Relaxed structures: Cs2ZnSnTe4

In Cs2ZnSnTe4, a fraction x of the Te atoms was replaced by Se. Every composition used one cell of 8 atoms with 4 of these sites, and the atoms and the lattice relaxed.

Cs2ZnSnTe4 (I-42m), relaxed in PBEsol (our DFT code):
{"group": "I-42m", "cell": {"a": 8.998, "c": 7.25}, "sites": [["Cs", "4c", 0, 0.5, 0], ["Sn", "2b", 0, 0, 0.5], ["Te", "8i", 0.1613, 0.1613, 0.7573], ["Zn", "2a", 0, 0, 0]]}

Cs2ZnSnTe4 (I-42m), relaxed in GAM (VASP):
{"group": "I-42m", "cell": {"a": 9.555, "c": 7.584}, "sites": [["Cs", "4c", 0, 0.5, 0], ["Sn", "2b", 0, 0, 0.5], ["Te", "8i", 0.1539, 0.1539, 0.751], ["Zn", "2a", 0, 0, 0]]}

Cs2ZnSnTe4 (I-42m), relaxed in r2SCAN+D3(BJ)+SOC (our DFT code):
{"group": "I-42m", "cell": {"a": 9.103, "c": 7.319}, "sites": [["Cs", "4c", 0, 0.5, 0], ["Sn", "2b", 0, 0, 0.5], ["Te", "8i", 0.1592, 0.1592, 0.7561], ["Zn", "2a", 0, 0, 0]]}

Cs2ZnSnTe4 (I-42m), relaxed in LDA (CP2K):
{"group": "I-42m", "cell": {"a": 8.892, "c": 7.191}, "sites": [["Cs", "4c", 0, 0.5, 0], ["Sn", "2b", 0, 0, 0.5], ["Te", "8i", 0.1624, 0.1624, 0.7567], ["Zn", "2a", 0, 0, 0]]}

Cs2ZnSnTe3Se (Cm), relaxed in PBEsol (our DFT code):
{"group": "Cm", "cell": {"a": 7.155, "b": 12.287, "c": 7.36, "beta": 118.85}, "sites": [["Cs", "4b", 0.2453, 0.2452, 0.4962], ["Se", "2a", 0.4006, 0.5, 0.2965], ["Sn", "2a", 0.0098, 0.5, 0.0059], ["Te", "2a", 0.1057, 0.5, 0.6848], ["Te", "4b", 0.2457, 0.1661, 0.0037], ["Zn", "2a", 0.0019, 0, 0.0129]]}

Cs2ZnSnTe3Se (Cm), relaxed in r2SCAN (our DFT code):
{"group": "Cm", "cell": {"a": 7.258, "b": 12.68, "c": 7.486, "beta": 118.86}, "sites": [["Cs", "4b", 0.254, 0.254, 0.5032], ["Se", "2a", 0.1035, 0, 0.71], ["Sn", "2a", 0.4896, 0, 0.9939], ["Te", "2a", 0.3956, 0, 0.3106], ["Te", "4b", 0.2519, 0.3397, 0.9954], ["Zn", "2a", 0.4994, 0.5, 0.9884]]}

Cs2ZnSnTe3Se (Cm), relaxed in GAM (VASP):
{"group": "Cm", "cell": {"a": 7.467, "b": 13.212, "c": 7.693, "beta": 118.76}, "sites": [["Cs", "4b", 0.2555, 0.2557, 0.5034], ["Se", "2a", 0.1097, 0, 0.7138], ["Sn", "2a", 0.4886, 0, 0.9933], ["Te", "2a", 0.3974, 0, 0.3071], ["Te", "4b", 0.2467, 0.3438, 0.9943], ["Zn", "2a", 0, 0, 0.9904]]}

Cs2ZnSnTe2Se2 (C2), relaxed in PBEsol (our DFT code):
{"group": "C2", "cell": {"a": 11.276, "b": 8.764, "c": 7.063, "beta": 128.46}, "sites": [["Cs", "2a", 0, 0.5112, 0], ["Cs", "2b", 0, 0.4976, 0.5], ["Se", "4c", 0.1488, 0.8439, 0.8997], ["Sn", "2b", 0, 0.9941, 0.5], ["Te", "4c", 0.1637, 0.161, 0.4022], ["Zn", "2a", 0, 0.9874, 0]]}

Cs2ZnSnTe2Se2 (C2), relaxed in r2SCAN (our DFT code):
{"group": "C2", "cell": {"a": 11.505, "b": 8.965, "c": 7.151, "beta": 128.22}, "sites": [["Cs", "2a", 0, 0.5102, 0], ["Cs", "2b", 0, 0.4989, 0.5], ["Se", "4c", 0.1444, 0.8475, 0.8943], ["Sn", "2b", 0, 0.9936, 0.5], ["Te", "4c", 0.1603, 0.157, 0.4018], ["Zn", "2a", 0, 0.9883, 0]]}

Cs2ZnSnTe2Se2 (C2), relaxed in GAM (VASP):
{"group": "C2", "cell": {"a": 11.867, "b": 9.263, "c": 7.351, "beta": 127.93}, "sites": [["Cs", "2a", 0, 0.511, 0], ["Cs", "2b", 0, 0.4997, 0.5], ["Se", "4c", 0.1411, 0.8492, 0.8863], ["Sn", "2b", 0, 0.9926, 0.5], ["Te", "4c", 0.1577, 0.1537, 0.4036], ["Zn", "2a", 0, 0.9908, 0]]}

Cs2ZnSnTe2Se2 (C2), relaxed in r2SCAN+D3(BJ)+SOC (our DFT code):
{"group": "C2", "cell": {"a": 11.389, "b": 8.858, "c": 7.109, "beta": 128.53}, "sites": [["Cs", "2a", 0, 0.5098, 0], ["Cs", "2b", 0, 0.4989, 0.5], ["Se", "4c", 0.1473, 0.8457, 0.8977], ["Sn", "2b", 0, 0.9939, 0.5], ["Te", "4c", 0.1619, 0.1593, 0.4028], ["Zn", "2a", 0, 0.9874, 0]]}

Cs2ZnSnTe2Se2 (C2), relaxed in LDA (CP2K):
{"group": "C2", "cell": {"a": 11.142, "b": 8.652, "c": 7.004, "beta": 128.67}, "sites": [["Cs", "2a", 0, 0.5121, 0], ["Cs", "2b", 0, 0.4975, 0.5], ["Se", "4c", 0.1512, 0.8429, 0.9009], ["Sn", "2b", 0, 0.9938, 0.5], ["Te", "4c", 0.1641, 0.1623, 0.4029], ["Zn", "2a", 0, 0.9861, 0]]}

Cs2ZnSnTeSe3 (Cm), relaxed in PBEsol (our DFT code):
{"group": "Cm", "cell": {"a": 6.976, "b": 12.59, "c": 6.876, "beta": 120.24}, "sites": [["Cs", "4b", 0.2468, 0.2463, 0.4958], ["Se", "2a", 0.4087, 0.5, 0.3175], ["Se", "4b", 0.2478, 0.1492, 0.005], ["Sn", "2a", 0.4977, 0, 0.0056], ["Te", "2a", 0.0931, 0.5, 0.6624], ["Zn", "2a", 0.0114, 0, 0.0129]]}

Cs2ZnSnTeSe3 (Cm), relaxed in r2SCAN (our DFT code):
{"group": "Cm", "cell": {"a": 7.058, "b": 12.771, "c": 7.053, "beta": 119.82}, "sites": [["Cs", "4b", 0.2461, 0.2466, 0.4949], ["Se", "2a", 0.4024, 0.5, 0.3071], ["Se", "4b", 0.2502, 0.1469, 0.0057], ["Sn", "2a", 0.4976, 0, 0.0064], ["Te", "2a", 0.0957, 0.5, 0.6732], ["Zn", "2a", 0.0115, 0, 0.0121]]}

Cs2ZnSnTeSe3 (Cm), relaxed in GAM (VASP):
{"group": "Cm", "cell": {"a": 7.249, "b": 13.094, "c": 7.301, "beta": 118.89}, "sites": [["Cs", "4b", 0.2408, 0.2426, 0.4923], ["Se", "2a", 0.3927, 0.5, 0.3], ["Se", "4b", 0.2568, 0.1456, 0.0074], ["Sn", "2a", 0.4998, 0, 0.0086], ["Te", "2a", 0.1009, 0.5, 0.6835], ["Zn", "2a", 0.0114, 0, 0.0085]]}

Cs2ZnSnSe4 (I-42m), relaxed in PBEsol (our DFT code):
{"group": "I-42m", "cell": {"a": 8.495, "c": 6.892}, "sites": [["Cs", "4c", 0, 0.5, 0], ["Se", "8i", 0.1553, 0.1553, 0.7542], ["Sn", "2b", 0, 0, 0.5], ["Zn", "2a", 0, 0, 0]]}

Cs2ZnSnSe4 (I-42m), relaxed in r2SCAN (our DFT code):
{"group": "I-42m", "cell": {"a": 8.671, "c": 6.963}, "sites": [["Cs", "4c", 0, 0.5, 0], ["Se", "8i", 0.1518, 0.1518, 0.7523], ["Sn", "2b", 0, 0, 0.5], ["Zn", "2a", 0, 0, 0]]}

Cs2ZnSnSe4 (I-42m), relaxed in GAM (VASP):
{"group": "I-42m", "cell": {"a": 8.965, "c": 7.144}, "sites": [["Cs", "4c", 0, 0.5, 0], ["Se", "8i", 0.1492, 0.1492, 0.7478], ["Sn", "2b", 0, 0, 0.5], ["Zn", "2a", 0, 0, 0]]}

Cs2ZnSnSe4 (I-42m), relaxed in r2SCAN+D3(BJ)+SOC (our DFT code):
{"group": "I-42m", "cell": {"a": 8.566, "c": 6.924}, "sites": [["Cs", "4c", 0, 0.5, 0], ["Se", "8i", 0.1537, 0.1537, 0.7527], ["Sn", "2b", 0, 0, 0.5], ["Zn", "2a", 0, 0, 0]]}

Cs2ZnSnSe4 (I-42m), relaxed in LDA (CP2K):
{"group": "I-42m", "cell": {"a": 8.368, "c": 6.837}, "sites": [["Cs", "4c", 0, 0.5, 0], ["Se", "8i", 0.1566, 0.1566, 0.7533], ["Sn", "2b", 0, 0, 0.5], ["Zn", "2a", 0, 0, 0]]}
